Relaxed structures: MgBiS2Br

In MgBiS2Br, a fraction x of the Br atoms was replaced by I. Every composition used one cell of 10 atoms with 2 of these sites, and the atoms and the lattice relaxed.

MgBiS2Br (C2/m), relaxed in vdW-DF-cx (VASP):
{"group": "C2/m", "cell": {"a": 12.568, "b": 3.913, "c": 9.466, "beta": 91.1}, "sites": [["Bi", "4i", 0.2169, 0.5, 0.7996], ["Br", "4i", 0.1371, 0.5, 0.4344], ["Mg", "2a", 0, 0, 0], ["Mg", "2c", 0, 0, 0.5], ["S", "4i", 0.0719, 0, 0.7533], ["S", "4i", 0.1383, 0.5, 0.0545]]}

MgBiS2Br (C2/m), relaxed in MS-B86bl (VASP):
{"group": "C2/m", "cell": {"a": 12.959, "b": 3.944, "c": 9.772, "beta": 91.74}, "sites": [["Bi", "4i", 0.2089, 0.5, 0.8082], ["Br", "4i", 0.1312, 0.5, 0.4379], ["Mg", "2a", 0, 0, 0], ["Mg", "2c", 0, 0, 0.5], ["S", "4i", 0.0719, 0, 0.7574], ["S", "4i", 0.1374, 0.5, 0.0527]]}

MgBiS2Br (C2/m), relaxed in r2SCANh (our DFT code):
{"group": "C2/m", "cell": {"a": 12.741, "b": 3.92, "c": 9.611, "beta": 91.35}, "sites": [["Bi", "4i", 0.2108, 0.5, 0.8042], ["Br", "4i", 0.1332, 0.5, 0.4363], ["Mg", "2a", 0, 0, 0], ["Mg", "2c", 0, 0, 0.5], ["S", "4i", 0.072, 0, 0.7551], ["S", "4i", 0.1375, 0.5, 0.0519]]}

MgBiS2Br (C2/m), relaxed in LDA (CP2K):
{"group": "C2/m", "cell": {"a": 12.501, "b": 3.907, "c": 9.361, "beta": 91.52}, "sites": [["Bi", "4i", 0.2165, 0.5, 0.7988], ["Br", "4i", 0.1382, 0.5, 0.4355], ["Mg", "2a", 0, 0, 0], ["Mg", "2c", 0, 0, 0.5], ["S", "4i", 0.0726, 0, 0.7533], ["S", "4i", 0.1388, 0.5, 0.0542]]}

Mg2Bi2S4IBr (Cm), relaxed in PBEsol (our DFT code):
{"group": "Cm", "cell": {"a": 12.78, "b": 3.954, "c": 9.534, "beta": 92.44}, "sites": [["Bi", "2a", 0.2112, 0.5, 0.8026], ["Bi", "2a", 0.2866, 0, 0.1918], ["Br", "2a", 0.3683, 0, 0.5704], ["I", "2a", 0.1448, 0.5, 0.4333], ["Mg", "2a", 0.492, 0.5, 0.5035], ["Mg", "2a", 0.499, 0.5, 0.0005], ["S", "2a", 0.0711, 0, 0.7569], ["S", "2a", 0.1386, 0.5, 0.0536], ["S", "2a", 0.3616, 0, 0.9426], ["S", "2a", 0.4268, 0.5, 0.2448]]}

Mg2Bi2S4IBr (Cm), relaxed in vdW-DF-cx (VASP):
{"group": "Cm", "cell": {"a": 12.787, "b": 3.962, "c": 9.556, "beta": 92.26}, "sites": [["Bi", "2a", 0.2123, 0.5, 0.8015], ["Bi", "2a", 0.2859, 0, 0.1924], ["Br", "2a", 0.3672, 0, 0.5714], ["I", "2a", 0.1449, 0.5, 0.4328], ["Mg", "2a", 0.4916, 0.5, 0.5038], ["Mg", "2a", 0.4993, 0.5, 0.0006], ["S", "2a", 0.0707, 0, 0.7565], ["S", "2a", 0.1385, 0.5, 0.0536], ["S", "2a", 0.3621, 0, 0.9421], ["S", "2a", 0.4275, 0.5, 0.2453]]}

Mg2Bi2S4IBr (Cm), relaxed in MS-B86bl (VASP):
{"group": "Cm", "cell": {"a": 13.157, "b": 3.996, "c": 9.85, "beta": 92.76}, "sites": [["Bi", "2a", 0.2036, 0.5, 0.8104], ["Bi", "2a", 0.2918, 0, 0.186], ["Br", "2a", 0.3749, 0, 0.5653], ["I", "2a", 0.1435, 0.5, 0.4362], ["Mg", "2a", 0.4943, 0.5, 0.5017], ["Mg", "2a", 0.4979, 0.5, 0.0007], ["S", "2a", 0.0697, 0, 0.7607], ["S", "2a", 0.1363, 0.5, 0.0528], ["S", "2a", 0.3618, 0, 0.945], ["S", "2a", 0.4263, 0.5, 0.2411]]}

Mg2Bi2S4IBr (Cm), relaxed in r2SCANh (our DFT code):
{"group": "Cm", "cell": {"a": 12.966, "b": 3.97, "c": 9.721, "beta": 92.4}, "sites": [["Bi", "2a", 0.2055, 0.5, 0.8066], ["Bi", "2a", 0.2916, 0, 0.1883], ["Br", "2a", 0.3718, 0, 0.5683], ["I", "2a", 0.1427, 0.5, 0.4345], ["Mg", "2a", 0.4928, 0.5, 0.503], ["Mg", "2a", 0.4988, 0.5, 0.0007], ["S", "2a", 0.0701, 0, 0.7587], ["S", "2a", 0.1371, 0.5, 0.0512], ["S", "2a", 0.3628, 0, 0.9455], ["S", "2a", 0.4268, 0.5, 0.2432]]}

Mg2Bi2S4IBr (Cm), relaxed in HSE06 (our DFT code):
{"group": "Cm", "cell": {"a": 12.984, "b": 3.969, "c": 9.719, "beta": 92.61}, "sites": [["Bi", "2a", 0.2048, 0.5, 0.8076], ["Bi", "2a", 0.2917, 0, 0.1881], ["Br", "2a", 0.3726, 0, 0.5667], ["I", "2a", 0.1431, 0.5, 0.4354], ["Mg", "2a", 0.4934, 0.5, 0.5024], ["Mg", "2a", 0.4985, 0.5, 0.0007], ["S", "2a", 0.0702, 0, 0.7594], ["S", "2a", 0.1372, 0.5, 0.0516], ["S", "2a", 0.362, 0, 0.9457], ["S", "2a", 0.4265, 0.5, 0.2424]]}

Mg2Bi2S4IBr (Cm), relaxed in LDA (CP2K):
{"group": "Cm", "cell": {"a": 12.721, "b": 3.954, "c": 9.461, "beta": 92.68}, "sites": [["Bi", "2a", 0.2122, 0.5, 0.8008], ["Bi", "2a", 0.2866, 0, 0.1924], ["Br", "2a", 0.3656, 0, 0.5716], ["I", "2a", 0.1446, 0.5, 0.4335], ["Mg", "2a", 0.4917, 0.5, 0.5038], ["Mg", "2a", 0.4999, 0.5, 0.0003], ["S", "2a", 0.0715, 0, 0.7566], ["S", "2a", 0.1392, 0.5, 0.0534], ["S", "2a", 0.3619, 0, 0.9423], ["S", "2a", 0.4267, 0.5, 0.2452]]}

MgBiS2I (C2/m), relaxed in PBEsol (our DFT code):
{"group": "C2/m", "cell": {"a": 12.983, "b": 4.005, "c": 9.607, "beta": 93.18}, "sites": [["Bi", "4i", 0.2097, 0.5, 0.8088], ["I", "4i", 0.1398, 0.5, 0.4257], ["Mg", "2a", 0, 0, 0], ["Mg", "2c", 0, 0, 0.5], ["S", "4i", 0.073, 0, 0.7579], ["S", "4i", 0.1387, 0.5, 0.0557]]}

MgBiS2I (C2/m), relaxed in vdW-DF-cx (VASP):
{"group": "C2/m", "cell": {"a": 12.997, "b": 4.013, "c": 9.634, "beta": 93.03}, "sites": [["Bi", "4i", 0.2105, 0.5, 0.8081], ["I", "4i", 0.1401, 0.5, 0.4252], ["Mg", "2a", 0, 0, 0], ["Mg", "2c", 0, 0, 0.5], ["S", "4i", 0.0725, 0, 0.7575], ["S", "4i", 0.1384, 0.5, 0.0558]]}

MgBiS2I (C2/m), relaxed in r2SCANh (our DFT code):
{"group": "C2/m", "cell": {"a": 13.182, "b": 4.021, "c": 9.829, "beta": 92.88}, "sites": [["Bi", "4i", 0.2042, 0.5, 0.813], ["I", "4i", 0.1371, 0.5, 0.4269], ["Mg", "2a", 0, 0, 0], ["Mg", "2c", 0, 0, 0.5], ["S", "4i", 0.0728, 0, 0.76], ["S", "4i", 0.1367, 0.5, 0.0527]]}

MgBiS2I (C2/m), relaxed in LDA (CP2K):
{"group": "C2/m", "cell": {"a": 12.949, "b": 4.005, "c": 9.539, "beta": 93.61}, "sites": [["Bi", "4i", 0.2096, 0.5, 0.8083], ["I", "4i", 0.1402, 0.5, 0.4256], ["Mg", "2a", 0, 0, 0], ["Mg", "2c", 0, 0, 0.5], ["S", "4i", 0.073, 0, 0.7578], ["S", "4i", 0.139, 0.5, 0.056]]}
